Relaxed structures from a DFT study of interstitial He at the 1/2⟨111⟩ screw dislocation in W (Im-3m)

They can include metastable forms and reference structures, such as a clean host or a free molecule. Learned potentials proposed many of the starting structures, and made any amorphous part.

The defect in the dipole's cell (HeW693), relaxed in PBEsol with the first 504 atoms held:
694
Lattice="27.0911 -24.573 1.3645 27.0911 24.573 -1.3645 0 0 8.1959" pbc="T T T"
W 27.739 21.22 -1.048
W 14.846 12.286 -0.56
W 38.057 12.286 -0.622
W 18.725 10.058 -0.394
W 34.188 10.056 -0.444
W 18.725 14.513 -0.394
W 34.188 14.516 -0.444
W 18.73 5.598 -0.292
W 22.596 7.825 -0.271
W 30.321 7.82 -0.297
W 26.46 10.053 -0.285
W 22.595 12.285 -0.315
W 30.324 12.285 -0.341
W 26.46 14.517 -0.285
W 22.596 16.746 -0.27
W 30.321 16.75 -0.297
W 26.457 5.587 -0.202
W 26.457 18.983 -0.201
W 30.312 21.222 -0.164
W 18.73 1.13 -0.056
W 9.648 3.382 -0.082
W 22.593 3.359 -0.137
W 26.447 1.117 -0.048
W 26.448 23.455 -0.047
W 9.663 7.834 0.073
W 18.719 -3.354 0.215
W 14.889 -1.138 0.218
W 13.558 5.616 0.33
W 13.552 10.061 0.293
W 4.501 -1.111 0.377
W 50.966 -1.122 0.412
W 36.767 14.515 0.355
W 14.84 -5.6 0.491
W 8.349 1.134 0.536
W 17.436 7.83 0.506
W 17.432 12.285 0.46
W 32.9 12.285 0.502
W 32.897 16.749 0.546
W 4.494 3.365 0.618
W 21.306 10.056 0.584
W 29.036 10.053 0.603
W 25.172 12.285 0.616
W 21.306 14.514 0.584
W 29.035 14.518 0.603
W 13.577 1.143 0.677
W 17.444 3.369 0.681
W 21.307 5.595 0.679
W 29.031 5.586 0.688
W 25.172 7.822 0.658
W 25.172 16.748 0.659
W 29.031 18.985 0.689
W 10.966 -7.831 0.756
W 10.956 -3.378 0.835
W 25.167 3.355 0.781
W 25.166 21.217 0.783
W 21.302 1.125 0.865
W 29.02 1.113 0.852
W 8.365 5.604 0.854
W 7.092 -5.594 1.009
W 29.011 -3.359 1.044
W 17.446 -1.116 1.026
W 25.157 -1.118 0.955
W 25.147 -18.984 1.107
W 25.147 -5.588 1.108
W 21.292 -3.351 1.072
W 12.257 3.415 1.137
W 12.257 7.837 1.137
W 32.874 -18.973 1.198
W 21.283 -16.751 1.203
W 29.008 -16.746 1.177
W 25.144 -14.517 1.191
W 21.28 -12.286 1.248
W 29.009 -12.286 1.222
W 25.144 -10.054 1.192
W 21.283 -7.821 1.204
W 29.009 -7.825 1.177
W 7.067 -1.116 1.246
W 32.879 -14.514 1.3
W 32.879 -10.059 1.301
W 17.422 -5.593 1.263
W 16.141 10.059 1.327
W 35.477 12.286 1.317
W 16.141 14.512 1.328
W 17.416 -10.056 1.35
W 13.556 -3.378 1.437
W 3.211 1.126 1.408
W 16.149 5.603 1.419
W 35.476 16.746 1.351
W 13.547 -12.287 1.528
W 36.758 -12.287 1.467
W 13.547 -7.831 1.515
W 20.017 7.828 1.501
W 23.884 10.054 1.53
W 31.611 10.053 1.461
W 20.015 12.285 1.454
W 27.748 12.285 1.518
W 23.884 14.516 1.531
W 31.611 14.518 1.461
W 20.017 16.743 1.502
W 10.935 1.141 1.594
W 7.069 3.37 1.591
W 23.882 5.591 1.617
W 27.747 7.82 1.56
W 27.747 16.75 1.561
W 23.882 18.98 1.618
W 31.605 18.983 1.552
W 16.163 1.133 1.737
W 20.019 3.365 1.655
W 27.739 3.351 1.683
W 27.739 21.22 1.684
W 9.673 -5.6 1.781
W 23.876 1.121 1.778
W 27.728 -23.452 1.859
W 20.012 -1.111 1.896
W 27.729 -1.121 1.861
W 10.956 5.617 1.943
W 23.865 -21.221 1.955
W 27.721 -18.98 2.021
W 27.722 -5.591 2.021
W 23.865 -3.352 1.955
W 23.857 -16.751 2.078
W 31.587 -16.744 2.137
W 27.72 -14.516 2.108
W 23.856 -12.286 2.12
W 27.72 -10.055 2.108
W 23.857 -7.821 2.079
W 31.587 -7.828 2.138
W 19.999 -5.588 2.088
W 5.793 -3.355 2.058
W 16.145 -3.365 2.138
W 9.624 -1.138 2.056
W 38.057 12.286 2.11
W 19.993 -14.518 2.177
W 31.589 -12.286 2.185
W 19.993 -10.054 2.177
W 1.929 -1.114 2.218
W 14.85 7.834 2.201
W 14.846 12.286 2.172
W 35.463 -14.513 2.311
W 16.127 -12.286 2.321
W 35.463 -10.06 2.311
W 16.128 -7.826 2.288
W 5.783 1.13 2.329
W 52.247 1.117 2.321
W 18.725 10.058 2.338
W 34.188 10.056 2.288
W 18.725 14.513 2.338
W 34.188 14.516 2.288
W 14.865 3.382 2.354
W 18.73 5.598 2.44
W 30.321 7.82 2.435
W 26.46 10.053 2.447
W 22.595 12.285 2.417
W 30.324 12.285 2.391
W 26.46 14.517 2.447
W 30.321 16.75 2.435
W 39.348 -12.287 2.501
W 12.256 -10.059 2.502
W 12.257 -5.603 2.502
W 12.258 -1.144 2.499
W 26.457 5.587 2.53
W 22.596 7.825 2.461
W 22.596 16.746 2.462
W 26.457 18.983 2.531
W 9.648 3.382 2.65
W 22.593 3.359 2.595
W 30.312 21.222 2.568
W 18.73 1.13 2.676
W 26.447 1.117 2.684
W 26.448 23.455 2.685
W 22.584 -1.114 2.787
W 9.663 7.834 2.805
W 26.437 -21.217 2.856
W 8.368 -3.366 2.867
W 18.719 -3.354 2.947
W 26.438 -3.355 2.857
W 22.573 -18.986 2.95
W 30.297 -18.976 2.959
W 26.432 -16.749 2.979
W 22.568 -14.518 3.035
W 26.432 -12.285 3.023
W 22.568 -10.053 3.035
W 26.432 -7.823 2.98
W 22.573 -5.587 2.95
W 30.297 -5.596 2.959
W 14.889 -1.138 2.95
W 13.552 10.061 3.025
W 34.168 -16.743 3.132
W 30.298 -14.515 3.054
W 18.704 -12.286 3.137
W 30.298 -10.057 3.055
W 18.707 -7.823 3.093
W 4.501 -1.111 3.109
W 50.966 -1.122 3.144
W 13.558 5.616 3.062
W 36.767 14.515 3.087
W 34.172 -12.286 3.178
W 14.84 -5.6 3.223
W 17.436 7.83 3.238
W 17.432 12.285 3.192
W 32.9 12.285 3.234
W 38.052 -14.512 3.345
W 14.837 -10.058 3.283
W 8.349 1.134 3.268
W 21.306 10.056 3.316
W 29.036 10.053 3.335
W 25.172 12.285 3.348
W 21.306 14.514 3.316
W 29.035 14.518 3.335
W 32.897 16.749 3.278
W 13.577 1.143 3.409
W 4.494 3.365 3.35
W 17.444 3.369 3.413
W 21.307 5.595 3.411
W 29.031 5.586 3.42
W 25.172 7.822 3.39
W 25.172 16.748 3.391
W 29.031 18.985 3.421
W 10.966 -7.831 3.488
W 25.167 3.355 3.513
W 25.166 21.217 3.515
W 10.956 -3.378 3.567
W 21.302 1.125 3.597
W 29.02 1.113 3.584
W 8.365 5.604 3.586
W 7.092 -5.594 3.741
W 25.157 -1.118 3.687
W 29.011 -21.213 3.774
W 25.147 -18.984 3.839
W 25.147 -5.588 3.84
W 21.292 -3.351 3.804
W 29.011 -3.359 3.776
W 17.446 -1.116 3.758
W 32.874 -18.973 3.93
W 21.283 -16.751 3.935
W 29.008 -16.746 3.909
W 25.144 -14.517 3.923
W 25.144 -10.054 3.924
W 21.283 -7.821 3.936
W 29.009 -7.825 3.909
W 12.257 3.415 3.869
W 12.257 7.837 3.869
W 32.879 -14.514 4.032
W 21.28 -12.286 3.98
W 29.009 -12.286 3.954
W 32.879 -10.059 4.033
W 17.422 -5.593 3.995
W 7.067 -1.116 3.978
W 35.477 12.286 4.049
W 17.416 -10.056 4.082
W 3.211 1.126 4.14
W 16.141 10.059 4.059
W 16.141 14.512 4.06
W 35.476 16.746 4.083
W 36.758 -12.287 4.199
W 13.547 -7.831 4.247
W 13.556 -3.378 4.169
W 16.149 5.603 4.151
W 20.017 7.828 4.233
W 31.611 10.053 4.193
W 20.015 12.285 4.186
W 31.611 14.518 4.193
W 20.017 16.743 4.234
W 13.547 -12.287 4.26
W 10.935 1.141 4.326
W 7.069 3.37 4.323
W 23.882 5.591 4.349
W 27.747 7.82 4.292
W 23.884 10.054 4.262
W 27.748 12.285 4.25
W 23.884 14.516 4.263
W 27.747 16.75 4.293
W 31.605 18.983 4.283
W 20.019 3.365 4.387
W 27.739 3.351 4.415
W 23.882 18.98 4.35
W 27.739 21.22 4.416
W 9.673 -5.6 4.513
W 16.163 1.133 4.469
W 23.876 1.121 4.51
W 27.728 -23.452 4.591
W 20.012 -1.111 4.628
W 27.729 -1.121 4.593
W 23.865 -21.221 4.687
W 23.865 -3.352 4.687
W 10.956 5.617 4.675
W 27.721 -18.98 4.753
W 23.857 -16.751 4.81
W 27.72 -14.516 4.84
W 27.72 -10.055 4.84
W 23.857 -7.821 4.811
W 19.999 -5.588 4.82
W 27.722 -5.591 4.753
W 5.793 -3.355 4.79
W 9.624 -1.138 4.788
W 38.057 12.286 4.842
W 31.587 -16.744 4.869
W 19.993 -14.518 4.909
W 23.856 -12.286 4.852
W 31.589 -12.286 4.917
W 19.993 -10.054 4.909
W 31.587 -7.828 4.87
W 16.145 -3.365 4.87
W 14.85 7.834 4.933
W 14.846 12.286 4.904
W 35.463 -14.513 5.043
W 35.463 -10.06 5.043
W 16.128 -7.827 5.02
W 1.929 -1.114 4.95
W 34.188 10.056 5.02
W 34.188 14.516 5.02
W 16.127 -12.286 5.053
W 5.783 1.13 5.061
W 52.247 1.117 5.053
W 14.865 3.382 5.086
W 18.725 10.058 5.07
W 22.595 12.285 5.149
W 30.324 12.285 5.123
W 18.725 14.513 5.07
W 39.348 -12.287 5.233
W 12.256 -10.059 5.234
W 12.257 -5.603 5.234
W 12.258 -1.144 5.231
W 18.73 5.598 5.172
W 22.596 7.825 5.193
W 30.321 7.82 5.167
W 26.46 10.053 5.179
W 26.46 14.517 5.179
W 22.596 16.746 5.194
W 30.321 16.75 5.167
W 22.593 3.359 5.327
W 26.457 5.587 5.262
W 26.457 18.983 5.263
W 30.312 21.222 5.3
W 18.73 1.13 5.408
W 26.447 1.117 5.416
W 9.648 3.382 5.382
W 26.448 23.455 5.417
W 22.584 -1.114 5.519
W 9.663 7.834 5.537
W 26.437 -21.217 5.588
W 8.368 -3.366 5.599
W 26.438 -3.355 5.589
W 22.573 -18.986 5.682
W 30.297 -18.976 5.691
W 26.432 -16.749 5.711
W 26.432 -7.823 5.712
W 22.573 -5.587 5.682
W 30.297 -5.596 5.691
W 18.719 -3.354 5.679
W 14.889 -1.138 5.682
W 22.568 -14.518 5.767
W 30.298 -14.515 5.786
W 26.432 -12.285 5.755
W 22.568 -10.053 5.767
W 30.298 -10.057 5.786
W 18.707 -7.823 5.825
W 4.501 -1.111 5.841
W 13.558 5.616 5.794
W 13.552 10.061 5.757
W 36.767 14.515 5.819
W 34.168 -16.743 5.864
W 18.704 -12.286 5.869
W 34.172 -12.286 5.91
W 50.966 -1.122 5.876
W 17.432 12.285 5.924
W 14.837 -10.058 6.015
W 14.84 -5.6 5.955
W 8.349 1.134 6
W 17.436 7.83 5.97
W 21.306 10.056 6.048
W 32.9 12.285 5.966
W 21.306 14.514 6.048
W 32.897 16.749 6.01
W 38.052 -14.512 6.077
W 13.577 1.143 6.141
W 4.494 3.365 6.082
W 17.444 3.369 6.145
W 21.307 5.595 6.143
W 25.172 7.822 6.122
W 29.036 10.053 6.067
W 25.172 12.285 6.08
W 29.035 14.518 6.067
W 25.172 16.748 6.123
W 10.966 -7.831 6.22
W 25.167 3.355 6.245
W 29.031 5.586 6.152
W 29.031 18.985 6.153
W 25.166 21.217 6.247
W 10.956 -3.378 6.299
W 21.302 1.125 6.329
W 29.02 1.113 6.316
W 8.365 5.604 6.318
W 25.157 -1.118 6.419
W 29.011 -21.213 6.506
W 7.092 -5.594 6.473
W 21.292 -3.351 6.536
W 29.011 -3.359 6.508
W 17.446 -1.116 6.49
W 25.147 -18.984 6.571
W 29.008 -16.746 6.641
W 29.009 -7.825 6.641
W 25.147 -5.588 6.572
W 12.257 3.415 6.601
W 12.257 7.837 6.601
W 32.874 -18.973 6.662
W 21.283 -16.751 6.667
W 25.144 -14.517 6.655
W 21.28 -12.286 6.712
W 29.009 -12.286 6.686
W 25.144 -10.054 6.655
W 21.283 -7.821 6.668
W 17.422 -5.593 6.727
W 7.067 -1.116 6.71
W 32.879 -14.514 6.764
W 17.416 -10.056 6.814
W 32.879 -10.059 6.765
W 16.141 10.059 6.791
W 35.477 12.286 6.781
W 16.141 14.512 6.792
W 35.476 16.746 6.815
W 36.758 -12.287 6.931
W 13.556 -3.378 6.901
W 3.211 1.126 6.872
W 16.149 5.603 6.883
W 31.611 10.053 6.925
W 20.015 12.285 6.918
W 31.611 14.518 6.926
W 13.547 -12.287 6.992
W 13.547 -7.831 6.979
W 20.017 7.828 6.965
W 27.747 7.82 7.024
W 23.884 10.054 6.994
W 27.748 12.285 6.982
W 23.884 14.516 6.995
W 20.017 16.743 6.966
W 27.747 16.75 7.025
W 31.605 18.983 7.016
W 10.935 1.141 7.058
W 7.069 3.37 7.055
W 20.019 3.365 7.119
W 27.739 3.351 7.147
W 23.882 5.591 7.081
W 23.882 18.98 7.082
W 9.673 -5.6 7.245
W 16.163 1.133 7.201
W 23.876 1.121 7.242
W 27.728 -23.452 7.323
W 27.729 -1.121 7.325
W 23.865 -21.221 7.419
W 23.865 -3.352 7.419
W 20.012 -1.111 7.36
W 10.956 5.617 7.407
W 27.721 -18.98 7.485
W 23.857 -16.751 7.542
W 23.857 -7.821 7.543
W 27.722 -5.591 7.485
W 5.793 -3.355 7.522
W 9.624 -1.138 7.52
W 31.587 -16.744 7.601
W 19.993 -14.518 7.641
W 27.72 -14.516 7.572
W 23.856 -12.286 7.584
W 31.589 -12.286 7.649
W 19.993 -10.054 7.641
W 27.72 -10.055 7.572
W 31.587 -7.828 7.602
W 19.999 -5.588 7.552
W 16.145 -3.365 7.602
W 1.929 -1.114 7.682
W 14.85 7.834 7.665
W 35.463 -14.513 7.775
W 16.127 -12.286 7.785
W 35.463 -10.06 7.775
W 16.128 -7.827 7.752
W 5.783 1.13 7.793
W 52.247 1.117 7.785
W 14.865 3.382 7.819
W 39.348 -12.287 7.966
W 12.256 -10.059 7.966
W 12.257 -5.603 7.966
W 12.258 -1.144 7.963
W 26.437 -21.217 8.32
W 8.368 -3.366 8.331
W 26.438 -3.355 8.321
W 22.584 -1.114 8.251
W 22.573 -18.986 8.414
W 30.297 -18.976 8.423
W 26.432 -16.749 8.443
W 26.432 -7.823 8.444
W 22.573 -5.587 8.414
W 30.297 -5.596 8.423
W 22.568 -14.518 8.499
W 30.298 -14.515 8.518
W 26.432 -12.285 8.487
W 22.568 -10.053 8.499
W 30.298 -10.057 8.519
W 34.168 -16.743 8.596
W 18.704 -12.286 8.601
W 34.172 -12.286 8.642
W 18.707 -7.823 8.557
W 14.837 -10.058 8.748
W 38.052 -14.512 8.809
W 29.011 -21.213 9.238
W 30.308 3.35 -0.159
W 44.516 5.594 -0.112
W 40.654 3.379 0.094
W 34.16 -3.371 0.24
W 40.638 7.831 0.162
W 47.114 -3.37 0.272
W 38.04 -1.175 0.311
W 43.288 -1.154 0.293
W 36.767 10.058 0.363
W 47.11 1.107 0.508
W 36.756 5.603 0.459
W 38.052 -10.062 0.613
W 38.046 -5.617 0.576
W 32.895 7.825 0.554
W 36.706 1.135 0.73
W 32.878 3.354 0.71
W 43.248 3.36 0.738
W 47.091 5.589 0.716
W 21.309 18.974 0.674
W 41.94 -7.839 0.828
W 43.219 7.826 0.923
W 41.964 -3.398 0.95
W 32.873 -1.134 0.979
W 45.824 -5.604 1.061
W 39.348 10.06 1.144
W 32.875 -5.599 1.204
W 49.686 -3.362 1.223
W 39.291 1.159 1.242
W 39.345 5.598 1.171
W 36.741 -3.383 1.296
W 45.832 -1.137 1.276
W 17.415 -14.517 1.351
W 36.754 -7.835 1.438
W 42.043 1.096 1.426
W 49.678 1.113 1.414
W 35.473 7.829 1.367
W 35.448 3.366 1.537
W 45.818 3.352 1.558
W 31.602 5.589 1.56
W 40.643 -10.063 1.656
W 40.649 -5.622 1.684
W 31.587 1.11 1.754
W 44.527 -7.834 1.865
W 40.712 -1.269 1.865
W 35.445 -1.138 1.933
W 41.931 5.595 1.86
W 41.928 10.057 1.922
W 31.585 -3.366 1.99
W 44.542 -3.377 2.019
W 38.057 7.832 2.143
W 35.456 -5.604 2.226
W 48.398 -1.13 2.217
W 44.558 1.108 2.343
W 38.033 3.371 2.292
W 48.386 3.35 2.429
W 34.176 5.595 2.397
W 39.346 -7.84 2.498
W 39.345 -3.423 2.493
W 34.143 1.113 2.634
W 30.308 3.351 2.573
W 44.514 5.592 2.619
W 43.241 -5.609 2.766
W 30.301 -1.127 2.779
W 40.659 3.358 2.823
He 40.067 0.689 2.935
W 40.638 7.829 2.892
W 34.161 -3.37 2.972
W 47.115 -3.37 3.005
W 38.042 -1.159 3.034
W 43.257 -1.141 3.038
W 18.707 -16.75 3.09
W 34.168 -7.831 3.135
W 36.767 10.058 3.094
W 47.109 1.108 3.242
W 36.756 5.605 3.185
W 38.052 -10.062 3.345
W 38.045 -5.615 3.307
W 32.895 7.824 3.285
W 32.873 3.355 3.441
W 47.091 5.589 3.448
W 21.309 18.974 3.406
W 36.666 1.136 3.461
W 43.251 3.361 3.468
W 41.94 -7.836 3.56
W 41.963 -3.393 3.695
W 32.871 -1.133 3.71
W 43.219 7.825 3.655
W 45.823 -5.604 3.792
W 32.874 -5.599 3.936
W 39.344 5.605 3.901
W 39.349 10.059 3.876
W 36.744 -3.372 4.028
W 49.686 -3.362 3.955
W 45.826 -1.138 4.007
W 17.416 -14.517 4.083
W 49.677 1.113 4.146
W 35.473 7.83 4.097
W 36.754 -7.835 4.17
W 42.021 1.134 4.226
W 39.133 1.232 4.28
W 35.433 3.373 4.271
W 45.817 3.352 4.292
W 31.601 5.589 4.292
W 40.643 -10.062 4.388
W 40.648 -5.617 4.416
W 31.586 1.11 4.487
W 44.527 -7.833 4.596
W 41.929 5.596 4.591
W 31.584 -3.366 4.722
W 44.541 -3.375 4.749
W 35.437 -1.133 4.669
W 40.667 -1.139 4.68
W 41.928 10.058 4.654
W 48.398 -1.13 4.948
W 38.057 7.832 4.874
W 35.457 -5.604 4.957
W 37.988 3.422 5.038
W 44.547 1.108 5.074
W 34.171 5.598 5.13
W 39.346 -7.838 5.23
W 39.352 -3.4 5.221
W 48.385 3.35 5.16
W 30.308 3.351 5.305
W 44.513 5.592 5.35
W 34.147 1.114 5.368
W 43.241 -5.61 5.498
W 30.301 -1.127 5.511
W 40.647 3.384 5.562
W 40.639 7.83 5.625
W 34.162 -3.37 5.703
W 47.114 -3.37 5.736
W 18.707 -16.749 5.822
W 38.019 -1.159 5.765
W 43.262 -1.149 5.767
W 36.767 10.059 5.826
W 34.168 -7.831 5.867
W 36.746 5.62 5.923
W 38.048 -5.613 6.037
W 47.111 1.108 5.972
W 32.894 7.825 6.018
W 38.051 -10.063 6.077
W 21.309 18.974 6.138
W 36.691 1.141 6.201
W 32.876 3.354 6.175
W 43.244 3.368 6.207
W 47.091 5.589 6.18
W 41.94 -7.837 6.291
W 41.959 -3.39 6.416
W 32.871 -1.133 6.444
W 43.218 7.825 6.387
W 45.825 -5.605 6.524
W 39.345 5.611 6.636
W 39.348 10.059 6.608
W 32.875 -5.599 6.668
W 49.686 -3.362 6.687
W 45.834 -1.137 6.736
W 17.416 -14.517 6.815
W 36.74 -3.384 6.762
W 35.473 7.831 6.832
W 36.755 -7.835 6.902
W 39.288 1.142 6.853
W 41.995 1.122 6.937
W 49.677 1.113 6.878
W 35.443 3.37 7.004
W 45.816 3.352 7.023
W 31.601 5.589 7.024
W 40.643 -10.063 7.12
W 40.649 -5.618 7.148
W 31.587 1.11 7.219
W 44.527 -7.834 7.328
W 41.932 5.6 7.324
W 40.677 -1.163 7.387
W 35.44 -1.137 7.4
W 41.928 10.057 7.386
W 31.585 -3.366 7.453
W 44.541 -3.379 7.48
W 38.057 7.833 7.609
W 35.457 -5.604 7.689
W 48.398 -1.13 7.681
W 38.02 3.393 7.746
W 44.557 1.107 7.798
W 39.347 -3.415 7.949
W 48.385 3.35 7.892
W 34.174 5.595 7.863
W 39.347 -7.839 7.961
W 34.152 1.113 8.1
W 43.243 -5.615 8.228
W 30.301 -1.127 8.244
W 18.707 -16.75 8.554
W 34.168 -7.831 8.599
